Relaxed structures: P-3m1 TiS2(0001) on Fd-3m Ge(100)

5 cells of TiS2(0001) on 3 of Ge(100), with [1-100] along [001]; the film is strained by −0.5% and −4.3% in the plane and +2.6% along its normal. The learned potential PET-MAD placed the film on the substrate, for up to three pairs of terminations. DFT then relaxed up to 6 Å on each side of the interface, with the rest of the substrate held and the rest of the film rigid, and the same atoms of each slab alone.

The interface (48 Ge, 6 H, 40 S and 20 Ti atoms), relaxed in r2SCAN+rVV10:
114
Lattice="4.0008 4.0008 0 -8.0016 4.0008 0 0 0 57.6" pbc="T T F"
H -2.807 2.016 6.523
H -1.188 2.007 6.528
H 1.194 2.016 6.523
H -5.189 6.008 6.528
H -2.807 6.016 6.523
H -1.188 6.008 6.528
Ge -3.996 2.009 7.467
Ge 0.005 2.009 7.467
Ge -3.996 6.01 7.467
Ge 0.003 0.008 8.845
Ge -3.997 4.009 8.845
Ge 0.003 4.009 8.845
Ge -5.998 4.005 10.254
Ge -1.997 4.005 10.254
Ge 2.004 4.005 10.254
Ge -2 2.005 11.675
Ge 2.001 2.005 11.675
Ge -2 6.005 11.675
Ge -4.001 2 13.091
Ge 0 2 13.091
Ge -4.001 6.001 13.091
Ge 0 0 14.506
Ge -4.001 4.001 14.506
Ge 0 4.001 14.506
Ge -6.001 4.001 15.92
Ge -2 4.001 15.92
Ge 2 4.001 15.92
Ge -2 2 17.335
Ge 2 2 17.335
Ge -2 6.001 17.335
Ge -4.001 2 18.749
Ge 0 2 18.749
Ge -4.001 6.001 18.749
Ge 0 0 20.164
Ge -4.001 4.001 20.164
Ge 0 4.001 20.164
Ge -6.001 4.001 21.578
Ge -2 4.001 21.578
Ge 2 4.001 21.578
Ge -2 2 22.993
Ge 2 2 22.993
Ge -2 6.001 22.993
Ge -0.013 2.056 24.379
Ge -3.994 5.98 24.433
Ge 0.002 5.974 24.409
Ge 0.017 0.065 25.743
Ge -3.946 3.939 25.86
Ge -0.012 4.004 25.875
Ge -6.022 3.982 27.206
Ge 2.055 4.086 27.191
Ge -1.974 3.903 27.409
Ge -5.375 6.033 28.383
Ge -2.834 6.031 28.461
Ge -2.656 1.878 28.718
S -1.231 1.34 30.585
S -5.927 6.07 30.642
S -3.59 3.667 30.74
S -0.395 4.49 30.692
S -2.727 6.782 30.685
Ti 0.651 0.722 32.102
Ti 1.427 3.985 32.121
Ti -1.727 3.168 32.203
Ti -4.1 5.466 32.234
Ti -0.861 6.289 32.211
S 0.163 2.549 33.53
S 3.328 3.403 33.505
S -3.04 1.756 33.629
S -5.523 4.18 33.563
S -2.265 4.977 33.65
S -1.216 1.221 36.482
S 1.985 2.021 36.482
S -3.616 3.621 36.482
S -0.416 4.421 36.482
S -2.816 6.822 36.482
Ti 0.644 0.681 37.923
Ti -1.757 3.082 37.923
Ti 1.444 3.882 37.923
Ti -4.157 5.482 37.923
Ti -0.957 6.282 37.923
S -3.1 1.739 39.363
S 0.101 2.539 39.363
S 3.302 3.34 39.363
S -5.5 4.14 39.363
S -2.299 4.94 39.363
S -1.216 1.221 42.353
S 1.985 2.021 42.353
S -3.616 3.621 42.353
S -0.416 4.421 42.353
S -2.816 6.822 42.353
Ti 0.644 0.681 43.794
Ti -1.757 3.082 43.794
Ti 1.444 3.882 43.794
Ti -4.157 5.482 43.794
Ti -0.957 6.282 43.794
S -3.1 1.739 45.234
S 0.101 2.539 45.234
S 3.302 3.34 45.234
S -5.5 4.14 45.234
S -2.299 4.94 45.234
S -1.254 1.18 48.184
S 1.946 1.98 48.184
S -3.655 3.581 48.184
S -0.454 4.381 48.184
S -2.855 6.781 48.184
Ti 0.601 0.633 49.619
Ti -1.799 3.034 49.619
Ti 1.401 3.834 49.619
Ti -4.2 5.434 49.619
Ti -0.999 6.235 49.619
S -3.142 1.695 51.065
S 0.059 2.495 51.065
S 3.26 3.295 51.065
S -5.542 4.095 51.065
S -2.341 4.895 51.065

The strained slab of P-3m1 TiS2(0001) alone (40 S and 20 Ti atoms), relaxed in r2SCAN+rVV10:
60
Lattice="4.0008 4.0008 0 -8.0016 4.0008 0 0 0 33.6" pbc="T T F"
S -1.191 1.264 6.593
S 2.009 2.063 6.592
S -3.592 3.664 6.593
S -0.391 4.464 6.593
S -2.791 6.864 6.593
Ti 0.669 0.717 8.037
Ti -1.731 3.118 8.039
Ti 1.469 3.917 8.038
Ti -4.131 5.518 8.039
Ti -0.931 6.319 8.041
S -3.076 1.777 9.475
S 0.124 2.578 9.474
S 3.325 3.379 9.474
S -5.478 4.178 9.474
S -2.277 4.979 9.475
S -1.229 1.232 12.425
S 1.971 2.032 12.425
S -3.63 3.632 12.425
S -0.429 4.432 12.425
S -2.83 6.833 12.425
Ti 0.63 0.692 13.866
Ti -1.77 3.093 13.866
Ti 1.431 3.893 13.866
Ti -4.171 5.493 13.866
Ti -0.97 6.293 13.866
S -3.113 1.75 15.306
S 0.088 2.55 15.306
S 3.288 3.35 15.306
S -5.513 4.151 15.306
S -2.313 4.951 15.306
S -1.229 1.232 18.296
S 1.971 2.032 18.296
S -3.63 3.632 18.296
S -0.429 4.432 18.296
S -2.83 6.833 18.296
Ti 0.63 0.692 19.737
Ti -1.77 3.093 19.737
Ti 1.431 3.893 19.737
Ti -4.171 5.493 19.737
Ti -0.97 6.293 19.737
S -3.113 1.75 21.177
S 0.088 2.55 21.177
S 3.288 3.35 21.177
S -5.513 4.151 21.177
S -2.313 4.951 21.177
S -1.268 1.191 24.127
S 1.933 1.991 24.127
S -3.668 3.592 24.127
S -0.467 4.392 24.127
S -2.868 6.792 24.127
Ti 0.588 0.644 25.562
Ti -1.813 3.045 25.562
Ti 1.388 3.845 25.562
Ti -4.213 5.446 25.562
Ti -1.012 6.246 25.562
S -3.155 1.706 27.008
S 0.046 2.506 27.008
S 3.246 3.306 27.008
S -5.556 4.106 27.008
S -2.355 4.906 27.008
